Relaxed structures from a DFT study of an adlayer of Al(CH3) on Al-terminated Al3Ta(110)

They can include metastable forms and reference structures, such as a clean host or a free molecule. Learned potentials proposed many of the starting structures, and made any amorphous part.

A slab (Al72C6H18Ta18), relaxed in rev-vdW-DF2 with the first 48 atoms held:
114
Lattice="10.8783 0 0 -2.7196 12.8247 0 0 0 27.5" pbc="T T F"
Al 1.36 2.138 6
Al 4.079 2.138 6
Al 6.799 2.138 6
Al 9.518 2.138 6
Al -1.36 6.412 6
Al 1.36 6.412 6
Al 4.079 6.412 6
Al 6.799 6.412 6
Al -1.36 10.687 6
Al 1.36 10.687 6
Al 4.079 10.687 6
Al 6.799 10.687 6
Al 0 0 7.36
Ta 2.72 0 7.36
Al 5.439 0 7.36
Ta 8.159 0 7.36
Ta 0 4.275 7.36
Al 2.72 4.275 7.36
Ta 5.439 4.275 7.36
Al 8.159 4.275 7.36
Al 0 8.55 7.36
Ta 2.72 8.55 7.36
Al 5.439 8.55 7.36
Ta 8.159 8.55 7.36
Al 1.36 2.138 8.72
Al 4.079 2.138 8.72
Al 6.799 2.138 8.72
Al 9.518 2.138 8.72
Al -1.36 6.412 8.72
Al 1.36 6.412 8.72
Al 4.079 6.412 8.72
Al 6.799 6.412 8.72
Al -1.36 10.687 8.72
Al 1.36 10.687 8.72
Al 4.079 10.687 8.72
Al 6.799 10.687 8.72
Ta 0 0 10.079
Al 2.72 0 10.079
Ta 5.439 0 10.079
Al 8.159 0 10.079
Al 0 4.275 10.079
Ta 2.72 4.275 10.079
Al 5.439 4.275 10.079
Ta 8.159 4.275 10.079
Ta 0 8.55 10.079
Al 2.72 8.55 10.079
Ta 5.439 8.55 10.079
Al 8.159 8.55 10.079
Al 9.517 2.134 11.411
Al -1.36 6.41 11.396
Al 1.352 6.41 11.448
Al 4.072 6.416 11.441
Al 6.792 6.413 11.394
Al -1.358 10.693 11.401
Al 1.361 10.691 11.398
Al 4.08 10.682 11.404
Al 6.801 10.68 11.397
Al 1.361 2.146 11.464
Al 6.806 2.136 11.461
Al 4.076 2.151 11.454
Ta 5.432 4.302 12.738
Ta 2.712 8.571 12.749
Ta 2.726 0.003 12.81
Ta -0.03 4.274 12.756
Ta 8.161 8.542 12.794
Ta 5.461 12.768 12.759
Al 2.703 4.311 12.928
Al 8.15 4.295 12.936
Al -0.002 0.011 12.97
Al 5.464 0.06 12.989
Al -0.002 8.541 13.022
Al 5.441 8.537 13.005
Al 6.793 6.41 14.02
Al 9.511 6.403 14.021
Al 4.066 10.621 14.029
Al -1.358 10.668 14.02
Al 1.375 10.662 14.012
Al 6.814 10.654 14.025
Al 9.447 2.161 14.053
Al 1.283 2.185 14.231
Al 4.118 2.211 14.225
Al 6.764 2.36 14.182
Al 1.353 6.499 14.177
Al 4.063 6.501 14.164
Al 7.673 0.269 15.361
Al 2.748 0.295 15.48
Al 0.455 4.405 15.585
Al 4.982 4.426 15.575
Al 2.714 5.742 16.358
Al 2.716 3.014 16.453
H 7.307 4.493 16.793
H 9.356 3.542 17.05
C -0.778 4.349 17.147
C 6.255 4.444 17.106
H 0.388 11.16 17.111
C 0.1 12.216 17.237
H 9.55 5.297 17.266
C 4.867 12.657 17.277
H 5.515 11.802 17.528
H 3.836 12.396 17.564
H 6.13 3.536 17.719
H -0.889 12.239 17.724
H 6.047 5.313 17.751
H 7.895 0.697 17.885
H 2.765 7.787 17.931
H 0.817 12.695 17.919
H -0.211 4.177 18.075
C 2.712 6.699 18.093
C 2.729 2.627 18.411
H 1.952 1.904 18.697
H 3.704 2.226 18.729
H 3.574 6.407 18.712
H 1.794 6.487 18.662
H 2.552 3.557 18.973

A slab (Al72C6H18Ta18), relaxed in rev-vdW-DF2 with the first 48 atoms held:
114
Lattice="10.8783 0 0 -2.7196 12.8247 0 0 0 27.5" pbc="T T F"
Al 1.36 2.138 6
Al 4.079 2.138 6
Al 6.799 2.138 6
Al 9.518 2.138 6
Al -1.36 6.412 6
Al 1.36 6.412 6
Al 4.079 6.412 6
Al 6.799 6.412 6
Al -1.36 10.687 6
Al 1.36 10.687 6
Al 4.079 10.687 6
Al 6.799 10.687 6
Al 0 0 7.36
Ta 2.72 0 7.36
Al 5.439 0 7.36
Ta 8.159 0 7.36
Ta 0 4.275 7.36
Al 2.72 4.275 7.36
Ta 5.439 4.275 7.36
Al 8.159 4.275 7.36
Al 0 8.55 7.36
Ta 2.72 8.55 7.36
Al 5.439 8.55 7.36
Ta 8.159 8.55 7.36
Al 1.36 2.138 8.72
Al 4.079 2.138 8.72
Al 6.799 2.138 8.72
Al 9.518 2.138 8.72
Al -1.36 6.412 8.72
Al 1.36 6.412 8.72
Al 4.079 6.412 8.72
Al 6.799 6.412 8.72
Al -1.36 10.687 8.72
Al 1.36 10.687 8.72
Al 4.079 10.687 8.72
Al 6.799 10.687 8.72
Ta 0 0 10.079
Al 2.72 0 10.079
Ta 5.439 0 10.079
Al 8.159 0 10.079
Al 0 4.275 10.079
Ta 2.72 4.275 10.079
Al 5.439 4.275 10.079
Ta 8.159 4.275 10.079
Ta 0 8.55 10.079
Al 2.72 8.55 10.079
Ta 5.439 8.55 10.079
Al 8.159 8.55 10.079
Al 6.796 2.137 11.399
Al 9.522 2.141 11.402
Al 6.799 6.417 11.402
Al 9.516 6.41 11.41
Al -1.362 10.696 11.417
Al 1.365 10.69 11.425
Al 4.081 10.678 11.416
Al 6.8 10.684 11.415
Al 1.362 2.141 11.456
Al 4.078 2.139 11.454
Al 1.37 6.404 11.454
Al 4.085 6.414 11.454
Ta 2.73 8.565 12.749
Ta -0.015 4.285 12.767
Ta 5.464 4.276 12.757
Al 0.013 8.541 12.756
Ta 8.165 8.559 12.8
Ta -0.002 12.816 12.805
Ta 5.439 12.821 12.79
Al 2.728 4.28 12.929
Al 5.45 0.009 13.023
Al 10.859 0.029 12.996
Al 8.156 4.269 12.973
Al 5.444 8.553 13.033
Al 6.829 2.146 14.027
Al 9.5 2.153 14.032
Al 6.795 6.403 14.027
Al 9.508 6.387 14.044
Al 1.346 10.611 14.091
Al -1.36 10.693 14.061
Al 4.075 10.674 14.064
Al 6.779 10.697 14.065
Al 1.329 2.165 14.217
Al 4.137 2.196 14.208
Al 1.336 6.498 14.207
Al 4.077 6.501 14.182
Al -0.261 8.546 15.402
Al 2.803 0.255 15.464
Al 0.447 4.37 15.576
Al 4.989 4.396 15.581
Al 2.723 5.707 16.364
Al 2.718 2.986 16.453
H 7.114 3.674 16.923
H 9.188 4.979 16.97
C -0.806 4.341 17.124
C 6.263 4.347 17.11
H 0.725 11.282 17.186
H 9.71 3.316 17.308
H 6.674 5.35 17.314
C 0.199 12.247 17.254
C -0.565 8.483 17.359
H -1.381 9.166 17.637
H -0.812 12.047 17.647
H -0.832 7.46 17.667
H 0.343 8.784 17.902
H 3.444 0.055 17.98
H 5.755 4.007 18.026
H -0.299 4.68 18.041
H 2.864 7.741 17.951
C 2.751 6.656 18.104
C 2.692 2.647 18.42
H 1.924 1.912 18.7
H 3.598 6.315 18.72
H 1.824 6.489 18.674
H 3.666 2.28 18.778
H 2.472 3.585 18.952

A slab (Al74C8H24Ta18), relaxed in rev-vdW-DF2 with the first 48 atoms held:
124
Lattice="10.8783 0 0 -2.7196 12.8247 0 0 0 27.5" pbc="T T F"
Al 1.36 2.138 6
Al 4.079 2.138 6
Al 6.799 2.138 6
Al 9.518 2.138 6
Al -1.36 6.412 6
Al 1.36 6.412 6
Al 4.079 6.412 6
Al 6.799 6.412 6
Al -1.36 10.687 6
Al 1.36 10.687 6
Al 4.079 10.687 6
Al 6.799 10.687 6
Al 0 0 7.36
Ta 2.72 0 7.36
Al 5.439 0 7.36
Ta 8.159 0 7.36
Ta 0 4.275 7.36
Al 2.72 4.275 7.36
Ta 5.439 4.275 7.36
Al 8.159 4.275 7.36
Al 0 8.55 7.36
Ta 2.72 8.55 7.36
Al 5.439 8.55 7.36
Ta 8.159 8.55 7.36
Al 1.36 2.138 8.72
Al 4.079 2.138 8.72
Al 6.799 2.138 8.72
Al 9.518 2.138 8.72
Al -1.36 6.412 8.72
Al 1.36 6.412 8.72
Al 4.079 6.412 8.72
Al 6.799 6.412 8.72
Al -1.36 10.687 8.72
Al 1.36 10.687 8.72
Al 4.079 10.687 8.72
Al 6.799 10.687 8.72
Ta 0 0 10.079
Al 2.72 0 10.079
Ta 5.439 0 10.079
Al 8.159 0 10.079
Al 0 4.275 10.079
Ta 2.72 4.275 10.079
Al 5.439 4.275 10.079
Ta 8.159 4.275 10.079
Ta 0 8.55 10.079
Al 2.72 8.55 10.079
Ta 5.439 8.55 10.079
Al 8.159 8.55 10.079
Al 1.357 2.138 11.399
Al 4.07 2.135 11.42
Al 6.788 2.139 11.441
Al 9.513 2.138 11.404
Al 4.074 6.414 11.397
Al 6.786 6.413 11.422
Al 4.077 10.691 11.414
Al 6.802 10.684 11.41
Al -1.358 6.415 11.459
Al 1.361 6.412 11.47
Al -1.361 10.676 11.472
Al 1.352 10.684 11.46
Ta 2.703 0.003 12.742
Ta 5.406 4.256 12.733
Al 5.415 0 12.832
Ta 8.153 0.018 12.794
Ta -0.019 4.256 12.78
Al 8.127 4.299 12.837
Ta 8.145 8.518 12.784
Ta 2.736 8.575 12.768
Al 0.005 8.571 12.938
Al 2.7 4.272 13.029
Al 5.445 8.528 13.001
Al 8.153 12.775 13.015
Al 1.375 2.125 14.017
Al 9.564 2.106 14.038
Al 4.073 6.416 14.011
Al 6.811 10.66 14.046
Al 4.151 2.113 14.086
Al 6.814 6.391 14.097
Al 4.128 10.678 14.053
Al 6.894 2.201 14.175
Al 1.368 6.345 14.224
Al -1.356 6.401 14.23
Al -1.353 10.74 14.239
Al 1.444 10.743 14.268
Al 3.063 0.009 15.509
Al 5.788 4.28 15.508
Al 2.268 8.485 15.585
Al 8.658 8.579 15.618
Al 5.839 0.043 15.679
Al 8.49 4.226 15.72
Al 0.033 7.165 16.417
Al 0.034 9.889 16.448
H 4.572 8.864 16.778
H 3.603 4.392 16.907
H 8.059 0.09 17.039
H 1.027 0.242 17.115
C 2.053 0.646 17.102
H 1.99 1.748 17.073
H -0.207 3.695 17.079
H 6.652 7.767 17.093
C 3.573 8.522 17.087
C 9.591 3.568 17.239
C 4.674 4.304 17.151
C 7.402 8.571 17.165
H 6.858 9.528 17.242
C 4.278 12.769 17.291
H 9.386 2.493 17.38
H 3.682 7.513 17.52
H 4.816 3.383 17.739
H 4.95 5.156 17.792
H 4.172 11.784 17.776
H 3.219 9.186 17.892
H 2.542 0.369 18.046
H 6.706 0.716 18.023
H 7.959 8.432 18.105
H 9.315 4.084 18.173
H 0.654 5.497 18.323
C 0.192 6.494 18.277
C 0.115 10.407 18.371
H 0.968 11.072 18.58
H -0.805 10.918 18.693
H -0.782 6.443 18.786
H 0.835 7.186 18.843
H 0.233 9.503 18.987

A slab (Al74C8H24Ta18), relaxed in rev-vdW-DF2 with the first 48 atoms held:
124
Lattice="10.8783 0 0 -2.7196 12.8247 0 0 0 27.5" pbc="T T F"
Al 1.36 2.138 6
Al 4.079 2.138 6
Al 6.799 2.138 6
Al 9.518 2.138 6
Al -1.36 6.412 6
Al 1.36 6.412 6
Al 4.079 6.412 6
Al 6.799 6.412 6
Al -1.36 10.687 6
Al 1.36 10.687 6
Al 4.079 10.687 6
Al 6.799 10.687 6
Al 0 0 7.36
Ta 2.72 0 7.36
Al 5.439 0 7.36
Ta 8.159 0 7.36
Ta 0 4.275 7.36
Al 2.72 4.275 7.36
Ta 5.439 4.275 7.36
Al 8.159 4.275 7.36
Al 0 8.55 7.36
Ta 2.72 8.55 7.36
Al 5.439 8.55 7.36
Ta 8.159 8.55 7.36
Al 1.36 2.138 8.72
Al 4.079 2.138 8.72
Al 6.799 2.138 8.72
Al 9.518 2.138 8.72
Al -1.36 6.412 8.72
Al 1.36 6.412 8.72
Al 4.079 6.412 8.72
Al 6.799 6.412 8.72
Al -1.36 10.687 8.72
Al 1.36 10.687 8.72
Al 4.079 10.687 8.72
Al 6.799 10.687 8.72
Ta 0 0 10.079
Al 2.72 0 10.079
Ta 5.439 0 10.079
Al 8.159 0 10.079
Al 0 4.275 10.079
Ta 2.72 4.275 10.079
Al 5.439 4.275 10.079
Ta 8.159 4.275 10.079
Ta 0 8.55 10.079
Al 2.72 8.55 10.079
Ta 5.439 8.55 10.079
Al 8.159 8.55 10.079
Al 1.357 2.138 11.399
Al 4.07 2.135 11.42
Al 6.788 2.139 11.441
Al 9.513 2.138 11.403
Al 4.074 6.414 11.397
Al 6.787 6.413 11.421
Al 4.077 10.691 11.414
Al 6.802 10.684 11.41
Al -1.358 6.415 11.459
Al 1.361 6.412 11.47
Al -1.361 10.676 11.472
Al 1.352 10.684 11.46
Ta 2.703 0.003 12.742
Ta 5.406 4.256 12.733
Al 5.415 0 12.832
Ta 8.153 0.017 12.794
Ta -0.019 4.256 12.78
Al 8.126 4.299 12.837
Ta 8.145 8.519 12.783
Ta 2.736 8.575 12.769
Al 0.005 8.571 12.938
Al 2.7 4.272 13.029
Al 5.445 8.528 13.001
Al 8.153 12.774 13.015
Al 1.375 2.126 14.017
Al 9.563 2.105 14.038
Al 4.073 6.416 14.011
Al 6.81 10.66 14.045
Al 4.151 2.113 14.086
Al 6.815 6.391 14.097
Al 4.127 10.679 14.052
Al 6.894 2.2 14.175
Al 1.368 6.347 14.225
Al -1.356 6.402 14.23
Al -1.354 10.74 14.238
Al 1.443 10.744 14.269
Al 3.059 0.01 15.508
Al 5.789 4.28 15.507
Al 2.264 8.488 15.588
Al 8.653 8.578 15.616
Al 5.834 0.042 15.679
Al 8.491 4.224 15.719
Al 0.029 7.166 16.418
Al 0.027 9.89 16.448
H 4.509 9.027 16.835
H 3.604 4.399 16.906
H 8.055 0.097 17.04
H 6.574 7.829 17.023
H 1.021 0.248 17.111
C 2.048 0.649 17.1
H 1.988 1.751 17.072
H -0.2 3.704 17.071
C 4.676 4.306 17.15
C 3.56 8.534 17.099
C 7.38 8.569 17.148
C 9.599 3.568 17.234
H 6.907 9.558 17.271
C 4.275 12.763 17.291
H 9.403 2.49 17.371
H 3.797 7.508 17.43
H 4.814 3.384 17.736
H 4.955 5.156 17.793
H 4.178 11.772 17.765
H 2.535 0.37 18.045
H 6.696 0.699 18.031
H 3.128 9.066 17.962
H 7.91 8.339 18.086
H 9.322 4.079 18.17
H 0.652 5.504 18.328
C 0.184 6.497 18.28
C 0.106 10.41 18.37
H 0.957 11.077 18.58
H -0.815 10.919 18.691
H -0.793 6.44 18.783
H 0.818 7.195 18.849
H 0.225 9.507 18.988

A slab (Al74C8H24Ta18), relaxed in rev-vdW-DF2 with the first 48 atoms held:
124
Lattice="10.8783 0 0 -2.7196 12.8247 0 0 0 27.5" pbc="T T F"
Al 1.36 2.138 6
Al 4.079 2.138 6
Al 6.799 2.138 6
Al 9.518 2.138 6
Al -1.36 6.412 6
Al 1.36 6.412 6
Al 4.079 6.412 6
Al 6.799 6.412 6
Al -1.36 10.687 6
Al 1.36 10.687 6
Al 4.079 10.687 6
Al 6.799 10.687 6
Al 0 0 7.36
Ta 2.72 0 7.36
Al 5.439 0 7.36
Ta 8.159 0 7.36
Ta 0 4.275 7.36
Al 2.72 4.275 7.36
Ta 5.439 4.275 7.36
Al 8.159 4.275 7.36
Al 0 8.55 7.36
Ta 2.72 8.55 7.36
Al 5.439 8.55 7.36
Ta 8.159 8.55 7.36
Al 1.36 2.138 8.72
Al 4.079 2.138 8.72
Al 6.799 2.138 8.72
Al 9.518 2.138 8.72
Al -1.36 6.412 8.72
Al 1.36 6.412 8.72
Al 4.079 6.412 8.72
Al 6.799 6.412 8.72
Al -1.36 10.687 8.72
Al 1.36 10.687 8.72
Al 4.079 10.687 8.72
Al 6.799 10.687 8.72
Ta 0 0 10.079
Al 2.72 0 10.079
Ta 5.439 0 10.079
Al 8.159 0 10.079
Al 0 4.275 10.079
Ta 2.72 4.275 10.079
Al 5.439 4.275 10.079
Ta 8.159 4.275 10.079
Ta 0 8.55 10.079
Al 2.72 8.55 10.079
Ta 5.439 8.55 10.079
Al 8.159 8.55 10.079
Al 6.795 2.144 11.379
Al 9.52 2.131 11.411
Al -1.356 6.41 11.389
Al 6.8 6.413 11.387
Al 1.357 10.695 11.398
Al 4.08 10.691 11.41
Al 6.796 10.683 11.449
Al 1.365 2.143 11.455
Al 4.082 2.151 11.459
Al 1.36 6.405 11.459
Al 4.078 6.41 11.455
Al -1.363 10.688 11.451
Ta 8.139 0.001 12.742
Ta 5.461 4.283 12.745
Ta 2.731 0.013 12.754
Ta -0.008 4.246 12.769
Ta 8.159 8.534 12.805
Ta 2.715 8.566 12.759
Al 2.729 4.28 12.934
Al 8.147 12.811 12.909
Al 5.442 0.015 12.98
Al 8.16 4.253 12.982
Al 0.01 8.559 13.011
Al 5.421 8.564 13.003
Al 6.795 2.153 13.981
Al -1.346 6.364 13.988
Al 6.795 6.381 13.986
Al 1.39 10.688 14.017
Al 9.507 2.139 14.059
Al 4.058 10.691 14.05
Al 1.338 2.113 14.239
Al 4.096 2.14 14.207
Al 1.363 6.476 14.197
Al 4.079 6.474 14.188
Al 6.769 10.71 14.205
Al -1.313 10.774 14.19
Al 2.574 0.045 15.503
Al 8.595 0.003 15.544
Al 8.298 8.771 15.457
Al 4.943 4.326 15.583
Al 0.473 4.358 15.602
Al 2.703 2.964 16.449
Al 2.712 5.712 16.377
Al 8.218 11.766 16.357
H 9.027 4.617 16.785
H 6.591 0.898 16.957
H 7.045 3.566 16.95
C -0.845 4.292 17.09
C 6.216 4.273 17.113
H 0.983 11.199 17.095
C 0.864 12.297 17.124
C 7.454 0.243 17.156
H 1.862 12.756 17.166
H 6.655 5.266 17.302
H 8.457 7.03 17.338
C 8.37 8.128 17.318
H 9.946 3.26 17.473
H 4.351 12.1 17.518
H -0.518 4.928 17.928
H 2.763 7.778 17.924
H 7.462 8.413 17.87
H -1.644 8.552 17.851
H 8.041 0.696 17.971
H 5.691 3.966 18.032
C 2.736 6.691 18.1
H 0.328 12.548 18.05
C 8.272 11.502 18.326
C 2.699 2.525 18.394
H 1.876 1.841 18.651
H 3.644 2.059 18.709
H 3.621 6.423 18.698
H 1.84 6.468 18.699
H -1.708 10.96 18.658
H 7.385 10.957 18.686
H -2.604 12.489 18.818
H 2.563 3.449 18.978

A slab (Al74C8H24Ta18), relaxed in rev-vdW-DF2 with the first 48 atoms held:
124
Lattice="10.8783 0 0 -2.7196 12.8247 0 0 0 27.5" pbc="T T F"
Al 1.36 2.138 6
Al 4.079 2.138 6
Al 6.799 2.138 6
Al 9.518 2.138 6
Al -1.36 6.412 6
Al 1.36 6.412 6
Al 4.079 6.412 6
Al 6.799 6.412 6
Al -1.36 10.687 6
Al 1.36 10.687 6
Al 4.079 10.687 6
Al 6.799 10.687 6
Al 0 0 7.36
Ta 2.72 0 7.36
Al 5.439 0 7.36
Ta 8.159 0 7.36
Ta 0 4.275 7.36
Al 2.72 4.275 7.36
Ta 5.439 4.275 7.36
Al 8.159 4.275 7.36
Al 0 8.55 7.36
Ta 2.72 8.55 7.36
Al 5.439 8.55 7.36
Ta 8.159 8.55 7.36
Al 1.36 2.138 8.72
Al 4.079 2.138 8.72
Al 6.799 2.138 8.72
Al 9.518 2.138 8.72
Al -1.36 6.412 8.72
Al 1.36 6.412 8.72
Al 4.079 6.412 8.72
Al 6.799 6.412 8.72
Al -1.36 10.687 8.72
Al 1.36 10.687 8.72
Al 4.079 10.687 8.72
Al 6.799 10.687 8.72
Ta 0 0 10.079
Al 2.72 0 10.079
Ta 5.439 0 10.079
Al 8.159 0 10.079
Al 0 4.275 10.079
Ta 2.72 4.275 10.079
Al 5.439 4.275 10.079
Ta 8.159 4.275 10.079
Ta 0 8.55 10.079
Al 2.72 8.55 10.079
Ta 5.439 8.55 10.079
Al 8.159 8.55 10.079
Al 1.356 2.144 11.406
Al 4.079 2.14 11.399
Al 6.801 2.138 11.447
Al 1.356 6.419 11.411
Al 4.082 6.403 11.383
Al -1.358 10.688 11.43
Al 1.365 10.688 11.441
Al 4.076 10.683 11.387
Al 6.804 10.682 11.376
Al 9.517 2.142 11.46
Al -1.359 6.42 11.458
Al 6.797 6.407 11.457
Ta 2.721 0.01 12.778
Ta 0.009 4.296 12.78
Ta 5.417 4.26 12.759
Ta 2.728 8.536 12.757
Ta 8.159 8.559 12.75
Ta 5.44 12.805 12.791
Al 8.152 4.304 12.944
Al 0.006 8.603 12.915
Al 0.01 0.031 12.992
Al 5.434 0.02 13.011
Al 2.716 4.276 12.981
Al 5.441 8.52 12.987
Al 1.368 2.145 14.039
Al 4.038 2.14 14.026
Al 1.368 6.403 14.044
Al 4.1 6.389 13.989
Al 4.074 10.649 13.985
Al 6.798 10.669 13.962
Al -1.363 10.758 14.117
Al 9.543 2.127 14.224
Al 6.734 2.212 14.186
Al -1.348 6.487 14.237
Al 6.799 6.477 14.205
Al 1.374 10.754 14.158
Al 7.96 0.241 15.452
Al 2.147 8.662 15.542
Al 8.519 8.752 15.512
Al -0.453 4.302 15.596
Al 5.891 4.384 15.601
Al 8.143 2.927 16.449
Al 8.181 5.642 16.43
Al -0.059 10.016 16.357
H 1.813 3.949 16.859
H 4.217 7.824 16.894
H 6.315 8.578 16.947
C 7.275 9.111 17.031
H 7.07 10.196 17.027
H 4.838 11.056 17.022
C 0.808 4.303 17.132
C 4.637 4.322 17.144
H 3.851 5.091 17.078
H 4.138 3.34 17.21
C 3.239 8.261 17.155
C 4.877 12.148 17.165
H 0.91 5.322 17.542
H 3.901 12.478 17.558
H 2.711 7.539 17.799
H 3.417 9.169 17.754
H -0.003 12.116 17.838
H 0.426 3.66 17.941
H 5.636 12.364 17.931
H 7.716 8.873 18.008
H 5.183 4.481 18.087
C -0.05 11.035 18.053
C 8.336 6.212 18.331
C 8.089 2.416 18.377
H 9.034 7.056 18.437
H 7.194 1.823 18.614
H -0.962 10.853 18.643
H 8.974 1.829 18.666
H 0.819 10.781 18.68
H 7.369 6.508 18.764
H 8.737 5.378 18.927
H 8.066 3.321 19.002

A slab (Al78C12H36Ta18), relaxed in rev-vdW-DF2 with the first 48 atoms held:
144
Lattice="10.8783 0 0 -2.7196 12.8247 0 0 0 27.5" pbc="T T F"
Al 1.36 2.138 6
Al 4.079 2.138 6
Al 6.799 2.138 6
Al 9.518 2.138 6
Al -1.36 6.412 6
Al 1.36 6.412 6
Al 4.079 6.412 6
Al 6.799 6.412 6
Al -1.36 10.687 6
Al 1.36 10.687 6
Al 4.079 10.687 6
Al 6.799 10.687 6
Al 0 0 7.36
Ta 2.72 0 7.36
Al 5.439 0 7.36
Ta 8.159 0 7.36
Ta 0 4.275 7.36
Al 2.72 4.275 7.36
Ta 5.439 4.275 7.36
Al 8.159 4.275 7.36
Al 0 8.55 7.36
Ta 2.72 8.55 7.36
Al 5.439 8.55 7.36
Ta 8.159 8.55 7.36
Al 1.36 2.138 8.72
Al 4.079 2.138 8.72
Al 6.799 2.138 8.72
Al 9.518 2.138 8.72
Al -1.36 6.412 8.72
Al 1.36 6.412 8.72
Al 4.079 6.412 8.72
Al 6.799 6.412 8.72
Al -1.36 10.687 8.72
Al 1.36 10.687 8.72
Al 4.079 10.687 8.72
Al 6.799 10.687 8.72
Ta 0 0 10.079
Al 2.72 0 10.079
Ta 5.439 0 10.079
Al 8.159 0 10.079
Al 0 4.275 10.079
Ta 2.72 4.275 10.079
Al 5.439 4.275 10.079
Ta 8.159 4.275 10.079
Ta 0 8.55 10.079
Al 2.72 8.55 10.079
Ta 5.439 8.55 10.079
Al 8.159 8.55 10.079
Al 1.358 2.136 11.37
Al 6.8 2.137 11.427
Al -1.361 6.413 11.427
Al 4.081 6.414 11.37
Al 1.36 10.687 11.419
Al 6.799 10.687 11.383
Al 4.083 2.137 11.462
Al 9.516 2.139 11.462
Al 1.356 6.412 11.462
Al 6.802 6.411 11.462
Al -1.357 10.684 11.458
Al 4.076 10.69 11.458
Ta 2.72 0.002 12.749
Ta -0.002 4.273 12.748
Ta 5.441 4.277 12.748
Ta 2.719 8.548 12.749
Ta 8.161 8.552 12.753
Ta 5.436 12.822 12.754
Al 5.438 0.011 12.928
Al 8.159 4.275 12.925
Al 0.001 8.539 12.928
Al 10.875 -0.001 12.998
Al 2.72 4.275 12.999
Al 5.442 8.551 12.998
Al 1.351 2.141 13.96
Al 4.088 6.409 13.961
Al 6.799 10.687 13.985
Al 1.359 10.688 14.141
Al 9.492 2.083 14.182
Al 4.074 2.193 14.188
Al 6.779 2.153 14.168
Al -1.34 6.396 14.168
Al 1.365 6.357 14.188
Al 6.825 6.467 14.182
Al 4.051 10.634 14.167
Al -1.332 10.74 14.166
Al 8.657 8.574 15.52
Al 4.939 12.8 15.52
Al 3.045 0.054 15.55
Al -0.392 4.205 15.557
Al 5.831 4.345 15.557
Al 2.392 8.497 15.551
Al 5.337 1.351 16.44
Al 0.101 7.199 16.441
H 0.818 1.028 16.494
Al 8.189 2.936 16.457
H 1.78 3.153 16.526
H 3.659 5.397 16.528
Al 8.128 5.615 16.457
H 4.617 7.524 16.496
Al 0.072 9.896 16.452
Al 2.645 11.479 16.452
C 1.621 0.4 16.918
C 0.99 3.8 16.946
C 4.45 4.75 16.947
C 3.814 8.151 16.921
H 6.495 8.789 16.98
H 7.099 12.586 16.984
C 7.553 9.061 17.098
C 6.04 12.314 17.1
H 7.627 10.153 17.213
H 5.964 11.223 17.216
H 3.948 3.845 17.313
H 1.492 4.705 17.311
H 4.279 9.085 17.263
H -1.565 12.29 17.258
H 2.017 0.919 17.805
H 0.55 3.28 17.811
H 4.89 5.27 17.811
H 3.416 7.63 17.806
H 7.926 8.61 18.026
H 5.665 12.767 18.026
C 5.209 1.815 18.377
H 9.551 1.879 18.375
C 8.653 2.514 18.352
C 7.667 6.038 18.353
C 0.232 6.734 18.376
H 6.765 6.667 18.378
C -0.229 10.351 18.375
C 2.942 11.025 18.375
H 5.6 2.811 18.625
H -0.162 5.739 18.625
H 2.623 10.009 18.641
H -1.3 10.257 18.608
H 4.013 11.12 18.611
H 0.09 11.367 18.639
H 4.148 1.784 18.676
H 1.293 6.761 18.673
H 7.857 2.01 18.914
H 8.893 3.455 18.87
H 7.436 5.097 18.875
H 8.461 6.55 18.911
H 5.749 1.071 18.98
H -0.305 7.479 18.982
H 0.323 9.646 19.012
H 2.388 11.731 19.011
